Relaxed structures from a DFT study of an O vacancy in amorphous In-Ga-Zn oxide (In:Ga:Zn = 1:2:1)

They can include metastable forms and reference structures, such as a clean host or a free molecule. Learned potentials proposed many of the starting structures, and made any amorphous part.

A periodic cell (Ga36In18O98Zn18, charge +2), relaxed in HSE06:
170
Lattice="12.8322 0 0 0 12.8322 0 0 0 12.8322" pbc="T T T"
Zn 7.55 1.424 0.156
Ga 2.266 12.096 0.155
O 9.201 6.981 0.344
O 6.213 7.969 0.261
O 11.704 8.947 0.376
O 8.594 10.045 0.362
O 10.557 12.326 0.623
O 5.696 10.406 0.748
O 4.54 0.264 0.823
Ga 10.134 2.814 0.814
O 3.686 8.359 0.779
O 7.686 12.447 0.759
O 4.191 5.418 0.947
O 6.37 2.725 1.03
O 1.544 3.729 0.995
O 1.214 7.464 1.134
O 1.562 0.771 1.278
Ga 7.153 9.343 1.295
In 12.402 0.11 1.365
O 11.754 2.168 1.373
O 7.073 5.549 1.519
O 2.852 10.993 1.609
Ga 4.611 11.494 1.729
Ga 9.131 11.614 1.668
In 5.413 6.853 1.948
Ga 2.369 9.187 1.917
Ga 0.099 3.443 2.014
Zn 5.031 1.72 2.078
Zn 3.088 4.247 2.099
Ga 11.821 9.373 2.135
O 9.101 3.427 2.172
Ga 7.308 3.848 2.161
Zn 8.637 6.588 2.192
O 12.011 4.883 2.647
O 7.251 8.051 2.682
O 10.593 10.665 2.7
O 0.724 9.628 2.778
O 7.686 10.574 2.85
In 0.365 6.582 2.877
O 8.626 0.206 3.01
Zn 2.182 1.395 3.014
O 3.654 2.645 2.972
O 11.471 7.795 3.051
O 12.261 0.008 3.447
O 2.065 5.381 3.431
O 3.38 8.698 3.452
O 5.083 11.234 3.511
Zn 10.348 4.317 3.588
O 0.644 2.644 3.712
Ga 7.068 12.177 3.696
O 5.894 0.876 3.76
O 9.417 5.983 3.819
O 4.898 6.122 3.818
O 6.691 3.723 3.879
Ga 7.655 9.179 4.133
Ga 11.235 11.498 4.237
Ga 9.317 1.291 4.272
O 10.654 2.526 4.348
Zn 3.122 6.868 4.316
Ga 12.191 1.517 4.526
Ga 10.361 7.415 4.468
Ga 4.48 9.569 4.623
O 2.338 0.4 4.7
Zn 0.747 9.341 4.723
Ga 5.965 5.114 4.904
O 1.005 7.368 4.865
In 4.273 12.679 4.931
In 1.457 4.151 5.003
O 9.172 8.742 4.975
Ga 6.284 2.19 5.125
O 10.254 12.738 5.191
O 6.185 9.076 5.252
O 11.926 10.258 5.343
O 7.425 11.652 5.424
O 8.051 1.743 5.544
O 4.159 10.821 5.939
O 3.927 7.997 5.956
O 5.705 3.707 6.14
O 12.715 4.915 6.102
O 6.689 6.345 6.088
O 11.173 7.383 6.111
O 12.657 1.094 6.246
O 5.134 1.086 6.312
O 2.882 5.331 6.324
Ga 1.669 0.957 6.387
O 2.203 2.739 6.383
Ga 0.031 6.734 6.362
O 1.415 9.778 6.584
Ga 5.642 7.708 6.746
In 8.971 12.255 6.701
O 9.498 4.366 6.838
Zn 6.721 10.503 6.83
Zn 9.759 8.755 6.87
Zn 8.892 2.646 7.087
Zn 8.223 5.734 7.162
Ga 2.939 7.003 7.165
Ga 2.842 10.693 7.198
Zn 11.301 4.481 7.424
In 12.468 10.31 7.391
O 2.442 12.474 7.418
Ga 2.931 3.94 7.52
O 8.764 10.4 7.59
O 1.244 7.155 7.817
O 9.393 1.001 7.988
Ga 5.977 3.596 7.957
O 6.316 8.926 8.033
O 11.218 11.778 8.04
Ga 5.397 0.595 8.068
O 8.788 7.396 8.052
O 4.455 6.867 8.201
O 6.272 11.833 8.225
In 11.651 0.927 8.27
O 6.685 1.933 8.411
O 11.177 9.058 8.437
O 4.292 3.535 8.619
O 7.124 4.82 8.598
O 0.956 1.334 8.695
O 11.762 5.918 8.711
O 11.719 3.038 8.751
O 3.44 10.138 8.842
O 1.822 4.312 9.078
Ga 7.607 8.27 9.232
Zn 5.295 10.513 9.245
In 10.429 7.305 9.439
In 9.93 10.62 9.351
O 4.234 0.535 9.498
Ga 0.63 2.931 9.469
In 0.729 6.122 9.596
In 2.232 12.802 9.552
In 8.085 1.148 9.776
O 1.065 11.099 9.803
O 9.004 2.998 9.958
Ga 4.763 7.061 9.986
Ga 7.985 4.485 10.17
Zn 3.579 4.011 10.347
O 6.556 7.24 10.304
O 9.029 8.885 10.32
O 11.225 0.803 10.444
Ga 2.48 9.787 10.45
O 9.123 5.901 10.629
O 8.798 12.127 10.575
In 10.937 2.829 10.844
O 3.744 8.343 10.907
O 4.082 5.713 11.009
O 5.989 10.115 10.965
O 10.998 10.807 11.15
O 0.27 2.967 11.226
O 0.889 9.065 11.245
O 6.611 0.74 11.305
Ga 12.808 10.693 11.301
O 11.458 7.093 11.355
O 1.205 6.396 11.514
O 2.437 0.593 11.597
In 4.55 0.972 11.561
O 6.893 4.593 11.641
Ga 10.293 12.656 11.676
O 3.304 10.806 11.801
O 3.915 2.925 11.878
In 7.195 11.448 11.897
Ga 10.281 5.915 12.127
In 7.37 6.547 12.148
Zn 10.005 9.114 12.242
Ga 4.675 9.429 12.259
O 9.428 1.7 12.359
Ga 0.127 7.774 12.367
Zn 1.705 2.307 12.511
O 10.661 4.188 12.464
Zn 5.288 4.115 12.637
In 2.962 6.665 12.557
O 0.472 11.601 12.793

A periodic cell (Ga36In18O98Zn18, charge +2), relaxed in r2SCAN:
170
Lattice="12.8322 0 0 0 12.8322 0 0 0 12.8322" pbc="T T T"
Ga 2.174 12.2 0.026
Zn 7.562 1.441 0.154
O 6.403 7.968 0.246
O 9.288 6.992 0.371
O 11.743 8.948 0.393
O 8.655 10.082 0.418
O 10.556 12.347 0.628
O 5.731 10.356 0.749
O 4.499 0.209 0.777
Ga 10.15 2.81 0.811
O 7.668 12.468 0.796
O 3.893 8.161 0.879
O 6.371 2.704 1.049
O 1.564 3.771 0.998
O 4.249 5.31 1.011
O 1.296 7.53 1.15
O 2.854 10.767 1.178
O 11.788 2.167 1.345
In 12.407 0.092 1.375
O 1.589 0.606 1.408
Ga 7.244 9.383 1.376
O 7.11 5.554 1.506
Ga 4.518 11.411 1.647
Ga 9.16 11.646 1.671
Ga 2.349 9.102 1.894
Ga 0.117 3.434 2.028
In 5.426 6.85 1.976
Zn 5.026 1.644 2.05
O 9.121 3.412 2.189
Ga 7.324 3.843 2.165
Zn 3.133 4.17 2.163
Zn 8.678 6.591 2.197
Ga 11.822 9.387 2.162
O 12.017 4.885 2.639
O 7.282 8.052 2.716
O 10.592 10.674 2.731
O 0.723 9.66 2.809
In 0.369 6.591 2.91
O 7.65 10.601 2.9
O 8.69 0.238 3.004
O 3.672 2.555 3.009
Zn 2.184 1.31 3.085
O 11.457 7.793 3.059
O 2.074 5.363 3.422
O 3.304 8.667 3.465
O 4.853 11.17 3.453
O 12.268 12.826 3.471
Zn 10.367 4.32 3.616
O 5.901 0.823 3.74
O 0.67 2.625 3.708
Ga 7.158 12.238 3.724
O 9.408 5.969 3.839
O 4.892 6.127 3.846
O 6.665 3.722 3.866
Ga 7.641 9.198 4.191
Ga 9.357 1.327 4.288
Ga 11.253 11.489 4.289
O 10.71 2.548 4.376
Zn 3.108 6.842 4.356
Ga 10.347 7.412 4.488
Ga 12.23 1.492 4.56
Ga 4.429 9.57 4.597
O 2.305 0.373 4.796
Zn 0.716 9.364 4.764
Ga 5.969 5.118 4.915
O 0.979 7.368 4.886
In 4.258 12.652 4.93
In 1.449 4.138 5.018
O 9.18 8.762 4.997
Ga 6.267 2.187 5.111
O 6.142 9.066 5.249
O 10.264 12.762 5.202
O 11.905 10.265 5.443
O 7.451 11.627 5.437
O 8.043 1.769 5.507
O 3.887 8.009 5.969
O 4.229 10.797 5.982
O 5.686 3.712 6.137
O 12.685 4.906 6.09
O 6.681 6.356 6.103
O 11.131 7.348 6.145
O 5.14 1.086 6.291
O 12.68 1.057 6.28
O 2.866 5.376 6.295
O 2.219 2.746 6.42
Ga 0.002 6.728 6.384
Ga 1.695 0.948 6.523
O 1.425 9.765 6.577
Ga 5.609 7.719 6.738
In 9.048 12.182 6.741
O 9.472 4.359 6.785
Zn 6.628 10.546 6.839
Zn 9.789 8.789 6.885
Zn 8.877 2.638 7.079
Zn 8.243 5.756 7.138
Ga 2.878 7.047 7.191
Ga 2.861 10.659 7.193
Zn 11.271 4.447 7.388
Ga 2.984 3.99 7.495
O 2.561 12.447 7.483
O 8.65 10.337 7.637
In 12.539 10.381 7.556
Ga 6.018 3.619 7.947
O 1.183 7.138 7.861
O 9.349 1.013 7.989
O 11.019 11.772 7.95
Ga 5.329 0.624 8.075
O 8.771 7.403 8.051
O 6.255 8.924 8.051
O 4.401 6.856 8.22
In 11.638 0.878 8.271
O 6.153 11.83 8.268
O 6.669 1.94 8.398
O 11.156 9.067 8.46
O 4.337 3.617 8.613
O 7.15 4.859 8.596
O 0.992 1.277 8.676
O 11.732 2.997 8.676
O 11.705 5.844 8.732
O 3.404 9.954 8.814
O 1.856 4.319 9.045
Ga 7.582 8.276 9.222
Zn 5.242 10.453 9.259
Ga 0.663 2.912 9.367
In 10.419 7.306 9.432
In 9.849 10.597 9.375
O 0.684 11.172 9.427
O 4.164 0.707 9.491
In 0.667 6.036 9.649
In 2.225 12.691 9.645
In 8.06 1.154 9.767
O 9.038 2.998 9.913
Ga 4.757 7.027 9.989
Ga 8.021 4.475 10.151
Zn 3.608 4.012 10.329
O 6.542 7.242 10.331
O 8.992 8.851 10.365
O 11.266 0.809 10.456
Ga 2.581 9.691 10.476
O 8.777 12.145 10.599
O 9.155 5.894 10.663
In 10.966 2.864 10.801
O 4.083 5.713 11.046
O 3.834 8.373 11.026
O 5.993 10.094 10.976
O 0.272 3.196 11.112
Ga 12.778 10.782 11.104
O 0.931 9.173 11.197
O 10.947 10.781 11.159
O 6.583 0.763 11.319
O 11.53 7.103 11.325
O 2.985 11.3 11.259
In 4.496 1.016 11.546
O 1.254 6.485 11.527
O 2.316 0.867 11.612
O 6.936 4.545 11.635
Ga 10.297 12.675 11.678
O 3.93 2.996 11.9
In 7.15 11.491 11.919
Ga 10.369 5.931 12.147
In 7.48 6.493 12.131
O 9.428 1.709 12.344
Ga 0.176 7.861 12.335
Ga 5.04 9.076 12.331
Zn 10.038 9.15 12.256
Zn 1.72 2.54 12.385
O 10.688 4.189 12.471
O 0.384 11.749 12.583
Zn 5.348 4.096 12.656
In 2.964 6.521 12.671

A periodic cell (Ga36In18O98Zn18, charge +2), relaxed in HSE06:
170
Lattice="12.8322 0 0 0 12.8322 0 0 0 12.8322" pbc="T T T"
Ga 2.16 12.199 0.019
Zn 7.574 1.427 0.146
O 6.401 7.964 0.249
O 9.267 6.96 0.37
O 11.753 8.959 0.404
O 8.663 10.067 0.439
O 10.566 12.341 0.622
O 4.513 0.197 0.771
Ga 10.162 2.823 0.81
O 5.726 10.345 0.766
O 7.687 12.45 0.782
O 3.89 8.146 0.868
O 1.56 3.753 1.007
O 4.233 5.316 0.989
O 6.396 2.694 1.057
O 1.292 7.532 1.15
O 2.851 10.755 1.156
In 12.401 0.103 1.373
O 1.578 0.591 1.409
O 11.792 2.177 1.353
Ga 7.238 9.388 1.383
O 7.088 5.541 1.517
Ga 4.506 11.404 1.643
Ga 9.172 11.636 1.663
Ga 2.35 9.1 1.894
Zn 5.046 1.626 2.049
Ga 0.122 3.434 2.045
In 5.417 6.837 1.96
O 9.129 3.427 2.18
Ga 7.331 3.839 2.175
Zn 3.13 4.171 2.159
Zn 8.653 6.584 2.199
Ga 11.836 9.387 2.169
O 12.038 4.891 2.649
O 7.267 8.051 2.711
O 10.605 10.676 2.73
O 0.732 9.662 2.813
In 0.38 6.594 2.909
O 7.64 10.596 2.921
O 8.705 0.229 2.999
O 3.682 2.547 2.979
Zn 2.189 1.318 3.077
O 11.481 7.798 3.069
O 2.068 5.356 3.435
O 4.809 11.169 3.45
O 12.264 0.005 3.465
O 3.316 8.659 3.452
Zn 10.376 4.323 3.604
O 5.915 0.803 3.75
O 0.673 2.631 3.723
Ga 7.19 12.237 3.742
O 9.426 5.979 3.829
O 4.902 6.11 3.828
O 6.666 3.712 3.869
Ga 7.633 9.177 4.188
Ga 9.368 1.321 4.281
Zn 3.124 6.838 4.342
Ga 11.261 11.495 4.282
O 10.713 2.543 4.368
Ga 10.357 7.416 4.483
Ga 12.233 1.494 4.565
Ga 4.421 9.575 4.591
O 2.325 0.383 4.792
Zn 0.711 9.368 4.773
Ga 5.968 5.107 4.913
O 0.986 7.371 4.878
In 4.264 12.642 4.931
In 1.444 4.143 5.028
O 9.17 8.744 4.994
Ga 6.275 2.173 5.112
O 10.269 12.761 5.197
O 6.137 9.081 5.25
O 11.906 10.285 5.446
O 8.056 1.78 5.488
O 7.471 11.658 5.459
O 3.892 7.992 5.955
O 4.19 10.795 5.97
O 5.708 3.698 6.135
O 12.699 4.917 6.105
O 6.67 6.351 6.099
O 11.151 7.357 6.134
O 5.14 1.073 6.289
O 12.681 1.054 6.282
O 2.866 5.36 6.309
O 2.198 2.746 6.423
Ga 0.019 6.737 6.372
Ga 1.695 0.943 6.502
O 1.406 9.782 6.594
Ga 5.612 7.726 6.73
In 9.078 12.186 6.744
O 9.484 4.364 6.81
Zn 6.662 10.549 6.849
Zn 9.791 8.78 6.883
Zn 8.896 2.636 7.055
Zn 8.229 5.746 7.146
Ga 2.895 7.033 7.182
Ga 2.845 10.67 7.202
Zn 11.282 4.47 7.413
Ga 2.954 3.977 7.509
O 2.542 12.457 7.489
O 8.673 10.351 7.633
In 12.528 10.391 7.561
Ga 6.008 3.598 7.945
O 1.202 7.129 7.851
O 9.346 1.015 7.987
O 6.277 8.917 8.045
O 11.023 11.784 7.96
Ga 5.318 0.608 8.074
O 8.787 7.391 8.057
O 4.41 6.885 8.217
In 11.646 0.879 8.287
O 6.131 11.816 8.263
O 6.648 1.922 8.409
O 11.154 9.074 8.459
O 4.327 3.621 8.599
O 7.147 4.827 8.596
O 0.971 1.279 8.701
O 11.719 2.993 8.691
O 11.721 5.857 8.771
O 3.393 9.961 8.815
O 1.835 4.309 9.053
Ga 7.593 8.261 9.215
Zn 5.239 10.44 9.264
Ga 0.643 2.91 9.386
In 10.428 7.316 9.438
In 9.851 10.596 9.373
O 0.672 11.187 9.424
O 4.159 0.689 9.495
In 0.699 6.048 9.634
In 2.215 12.703 9.648
In 8.052 1.149 9.756
O 9.012 2.984 9.955
Ga 4.752 7.052 9.986
Ga 8.012 4.475 10.157
Zn 3.649 4.018 10.331
O 6.537 7.254 10.329
O 8.992 8.857 10.346
O 11.247 0.812 10.454
Ga 2.576 9.702 10.477
O 8.774 12.148 10.596
O 9.148 5.895 10.652
In 10.949 2.854 10.803
O 4.026 5.748 11.009
O 3.843 8.4 11.023
O 5.981 10.118 10.997
O 0.246 3.169 11.125
O 10.945 10.784 11.148
Ga 12.777 10.794 11.098
O 0.926 9.184 11.192
O 2.954 11.314 11.248
O 6.583 0.752 11.314
O 11.496 7.135 11.345
In 4.496 1.01 11.543
O 1.236 6.5 11.52
O 2.328 0.872 11.619
O 6.918 4.582 11.628
Ga 10.29 12.676 11.678
O 3.977 2.988 11.883
In 7.151 11.498 11.912
Ga 10.355 5.93 12.136
In 7.477 6.509 12.122
Ga 0.168 7.874 12.33
Ga 5.044 9.076 12.34
Zn 10.054 9.167 12.257
O 9.444 1.706 12.364
Zn 1.688 2.524 12.392
O 10.68 4.191 12.454
O 0.371 11.771 12.57
Zn 5.368 4.077 12.685
In 2.954 6.531 12.657

A periodic cell (Ga36In18O98Zn18, charge +2), relaxed in r2SCAN:
170
Lattice="12.8322 0 0 0 12.8322 0 0 0 12.8322" pbc="T T T"
Ga 2.202 12.15 -0.001
Zn 7.554 1.454 0.132
O 6.426 7.98 0.248
O 9.315 7.026 0.345
O 11.736 8.917 0.355
O 8.659 10.105 0.411
O 10.57 12.402 0.605
O 5.74 10.366 0.728
O 4.502 0.197 0.754
Ga 10.141 2.804 0.797
O 7.676 12.484 0.783
O 3.913 8.172 0.888
O 6.385 2.721 1.035
O 1.6 3.799 1.008
O 4.277 5.319 1.024
O 1.302 7.537 1.175
O 2.845 10.773 1.2
In 12.429 0.139 1.343
O 1.64 0.701 1.346
O 11.807 2.201 1.31
Ga 7.25 9.402 1.38
O 7.142 5.57 1.51
Ga 4.526 11.403 1.641
Ga 9.184 11.675 1.644
Ga 2.343 9.093 1.907
Zn 5.059 1.638 2.018
Ga 0.126 3.47 2.015
In 5.444 6.867 1.988
Ga 11.825 9.388 2.128
O 9.125 3.371 2.21
Ga 7.338 3.853 2.161
Zn 3.17 4.244 2.235
Zn 8.705 6.621 2.185
O 12.019 4.912 2.61
O 7.279 8.065 2.717
O 10.611 10.697 2.689
O 0.709 9.655 2.813
O 3.691 2.561 2.946
O 7.647 10.611 2.892
O 8.718 0.248 2.984
In 0.359 6.619 2.957
O 11.435 7.811 3.04
Zn 2.195 1.343 3.093
O 12.299 0.017 3.432
O 2.062 5.379 3.446
O 4.842 11.136 3.442
O 3.273 8.656 3.488
Zn 10.38 4.338 3.603
O 5.914 0.814 3.71
O 0.681 2.643 3.697
Ga 7.196 12.253 3.71
O 9.419 5.986 3.827
O 4.861 6.119 3.837
O 6.648 3.73 3.853
Ga 7.614 9.219 4.198
Ga 9.369 1.357 4.264
Ga 11.279 11.508 4.251
O 10.729 2.568 4.375
Zn 3.083 6.846 4.41
Ga 12.239 1.502 4.548
Ga 10.341 7.439 4.484
Ga 4.403 9.554 4.616
O 2.337 0.347 4.743
Zn 0.685 9.32 4.782
Ga 5.945 5.122 4.911
In 4.291 12.624 4.893
In 1.417 4.166 5.045
O 0.933 7.345 4.953
O 9.162 8.785 4.983
Ga 6.264 2.194 5.086
O 10.284 12.78 5.169
O 6.118 9.067 5.262
O 11.907 10.295 5.426
O 7.457 11.613 5.418
O 8.034 1.756 5.473
O 12.61 4.918 6.023
O 3.846 7.998 6.012
O 4.199 10.8 5.983
O 5.665 3.708 6.125
O 6.64 6.369 6.094
O 11.107 7.4 6.14
O 12.708 1.015 6.249
O 5.124 1.084 6.254
O 2.868 5.355 6.301
Ga 1.716 0.928 6.438
O 2.205 2.731 6.406
Ga 12.771 6.709 6.525
O 1.406 9.747 6.598
O 9.359 4.348 6.721
In 9.068 12.168 6.702
Ga 5.566 7.709 6.772
Zn 6.643 10.533 6.841
Zn 9.762 8.796 6.877
Zn 8.832 2.615 7.084
Zn 8.197 5.779 7.127
Ga 2.833 7.013 7.248
Ga 2.835 10.66 7.196
Zn 11.172 4.438 7.268
Ga 3.007 3.956 7.489
O 2.5 12.453 7.476
O 8.64 10.344 7.633
In 12.527 10.384 7.551
Ga 6.004 3.626 7.936
O 11.005 11.773 7.934
Ga 5.322 0.623 8.034
O 9.32 0.985 7.971
O 1.166 7.065 7.951
O 8.735 7.417 8.048
O 6.237 8.925 8.066
O 4.396 6.83 8.237
O 6.153 11.835 8.25
In 11.639 0.86 8.255
O 6.663 1.939 8.347
O 11.643 2.956 8.47
O 11.68 5.918 8.522
O 11.139 9.087 8.463
O 4.342 3.569 8.63
O 7.086 4.905 8.591
O 0.924 1.304 8.781
O 3.393 9.973 8.817
O 1.894 4.283 9.013
Ga 0.554 2.993 9.243
Ga 7.564 8.283 9.241
Zn 5.237 10.461 9.249
In 10.411 7.305 9.388
In 9.844 10.607 9.375
O 0.65 11.209 9.43
O 4.156 0.675 9.453
In 2.198 12.705 9.633
In 8.032 1.134 9.722
O 8.951 3.018 9.835
In 0.474 5.83 9.806
Ga 4.759 6.968 10.006
Ga 7.973 4.516 10.128
Zn 3.53 3.972 10.336
O 6.544 7.229 10.349
O 8.998 8.854 10.369
O 11.275 0.926 10.464
Ga 2.593 9.664 10.478
O 9.171 5.891 10.631
O 8.792 12.164 10.586
In 10.854 2.986 10.691
O 12.778 3.862 10.737
O 3.856 8.35 11.024
O 6.017 10.091 10.957
O 4.12 5.646 11.079
Ga 12.773 10.799 11.11
O 11.604 7.013 11.248
O 0.943 9.212 11.222
O 10.946 10.827 11.157
O 3.002 11.286 11.249
O 6.595 0.747 11.293
In 4.526 0.96 11.494
O 1.321 6.547 11.52
O 2.34 0.849 11.613
O 6.956 4.553 11.65
Ga 10.292 12.764 11.661
O 3.961 2.943 11.92
In 7.177 11.48 11.913
Ga 10.382 5.942 12.128
In 7.499 6.497 12.147
Zn 10.031 9.184 12.235
O 9.402 1.729 12.311
Ga 0.21 7.858 12.322
Ga 5.063 9.068 12.317
O 10.587 4.196 12.476
Zn 5.346 4.118 12.634
O 0.399 11.753 12.604
In 2.987 6.521 12.685
Zn 2.119 2.327 12.809

A periodic cell (Ga36In18O98Zn18, charge +2), relaxed in HSE06:
170
Lattice="12.8322 0 0 0 12.8322 0 0 0 12.8322" pbc="T T T"
Zn 7.553 1.437 0.133
O 9.294 6.996 0.347
O 6.42 7.977 0.252
O 11.737 8.923 0.364
O 8.661 10.095 0.43
O 10.578 12.397 0.6
O 5.733 10.354 0.746
O 4.515 0.19 0.753
Ga 10.147 2.812 0.785
O 7.685 12.463 0.775
O 3.908 8.16 0.876
O 6.398 2.714 1.041
O 1.595 3.786 1.01
O 4.258 5.327 1.006
O 1.295 7.545 1.177
O 2.846 10.766 1.185
In 12.426 0.149 1.34
O 1.631 0.689 1.345
O 11.806 2.206 1.31
Ga 7.242 9.405 1.387
O 7.119 5.559 1.519
Ga 4.519 11.4 1.64
Ga 9.193 11.668 1.637
Ga 2.341 9.094 1.909
Zn 5.076 1.625 2.025
Ga 0.129 3.465 2.02
In 5.434 6.854 1.974
Ga 11.836 9.387 2.134
O 9.128 3.385 2.19
Ga 7.34 3.849 2.167
Zn 3.16 4.251 2.23
Zn 8.679 6.611 2.186
O 12.038 4.914 2.611
O 7.262 8.059 2.711
O 10.62 10.698 2.688
O 0.716 9.667 2.813
O 3.69 2.556 2.907
In 0.368 6.618 2.949
O 7.636 10.596 2.916
O 8.723 0.232 2.983
Zn 2.197 1.349 3.087
O 11.461 7.817 3.054
O 12.293 0.024 3.424
O 4.818 11.142 3.442
O 2.056 5.373 3.458
O 3.292 8.653 3.474
Zn 10.387 4.336 3.582
O 5.926 0.799 3.723
O 0.681 2.647 3.705
Ga 7.212 12.241 3.728
O 9.44 5.992 3.813
O 4.87 6.102 3.821
O 6.648 3.72 3.854
Ga 7.606 9.186 4.195
Ga 11.284 11.511 4.244
Ga 9.376 1.343 4.257
O 10.728 2.556 4.356
Zn 3.1 6.845 4.398
Ga 12.239 1.502 4.548
Ga 10.353 7.437 4.482
Ga 4.4 9.562 4.609
O 2.362 0.356 4.736
Zn 0.68 9.332 4.785
Ga 5.944 5.112 4.909
O 0.944 7.354 4.931
In 4.301 12.616 4.902
In 1.416 4.167 5.05
O 9.151 8.759 4.985
Ga 6.276 2.181 5.091
O 10.286 12.775 5.165
O 6.113 9.079 5.264
O 11.906 10.31 5.429
O 7.468 11.647 5.444
O 8.051 1.767 5.459
O 12.628 4.93 6.03
O 3.847 7.984 6.004
O 4.16 10.797 5.969
O 5.691 3.695 6.125
O 6.628 6.364 6.092
O 11.131 7.402 6.132
O 12.713 1.016 6.247
O 5.13 1.073 6.258
O 2.87 5.342 6.308
Ga 1.719 0.922 6.413
O 2.189 2.73 6.408
Ga 12.802 6.724 6.491
O 1.387 9.767 6.61
O 9.375 4.358 6.745
In 9.089 12.178 6.707
Ga 5.564 7.713 6.767
Zn 9.767 8.787 6.877
Zn 6.675 10.534 6.852
Zn 8.861 2.616 7.061
Zn 8.183 5.771 7.135
Ga 2.843 6.999 7.243
Ga 2.82 10.671 7.203
Zn 11.188 4.469 7.287
Ga 2.987 3.947 7.496
O 2.485 12.464 7.478
O 8.664 10.361 7.63
In 12.516 10.39 7.556
Ga 5.999 3.605 7.936
O 1.172 7.05 7.933
O 11.014 11.786 7.947
Ga 5.316 0.607 8.04
O 9.315 0.988 7.973
O 8.751 7.408 8.053
O 6.257 8.917 8.061
O 4.399 6.855 8.238
O 6.128 11.817 8.245
In 11.649 0.862 8.271
O 6.644 1.922 8.371
O 11.643 2.951 8.466
O 11.136 9.096 8.463
O 4.335 3.571 8.618
O 7.085 4.876 8.593
O 11.678 5.92 8.573
O 0.903 1.298 8.822
O 3.381 9.977 8.817
O 1.884 4.275 9.016
Ga 0.546 2.994 9.247
Ga 7.577 8.269 9.234
Zn 5.234 10.443 9.254
In 10.419 7.317 9.398
In 9.847 10.612 9.373
O 0.647 11.214 9.43
O 4.151 0.658 9.46
In 2.194 12.708 9.637
In 8.033 1.139 9.721
In 0.482 5.824 9.811
O 8.937 3.015 9.874
Ga 4.757 6.988 10.004
Ga 7.966 4.52 10.137
Zn 3.558 3.98 10.334
O 6.541 7.244 10.349
O 8.999 8.865 10.355
O 11.256 0.945 10.468
Ga 2.584 9.668 10.476
O 9.158 5.9 10.629
O 8.79 12.171 10.586
In 10.852 2.996 10.677
O 12.764 3.87 10.726
O 3.861 8.37 11.021
O 6.001 10.116 10.98
O 4.088 5.673 11.058
O 10.946 10.835 11.147
Ga 12.773 10.808 11.106
O 0.933 9.218 11.217
O 2.974 11.287 11.241
O 6.592 0.736 11.29
O 11.583 7.03 11.267
In 4.529 0.955 11.491
O 1.308 6.556 11.521
O 2.358 0.844 11.62
O 6.934 4.587 11.644
Ga 10.28 12.781 11.665
O 3.982 2.936 11.908
In 7.18 11.485 11.907
Ga 10.367 5.941 12.121
In 7.493 6.512 12.141
Zn 10.043 9.215 12.234
O 9.4 1.72 12.33
Ga 0.2 7.868 12.319
Ga 5.063 9.069 12.325
O 10.58 4.193 12.453
O 0.389 11.767 12.597
Zn 5.353 4.105 12.656
In 2.983 6.534 12.668
Zn 2.142 2.314 12.827
Ga 2.191 12.145 12.826
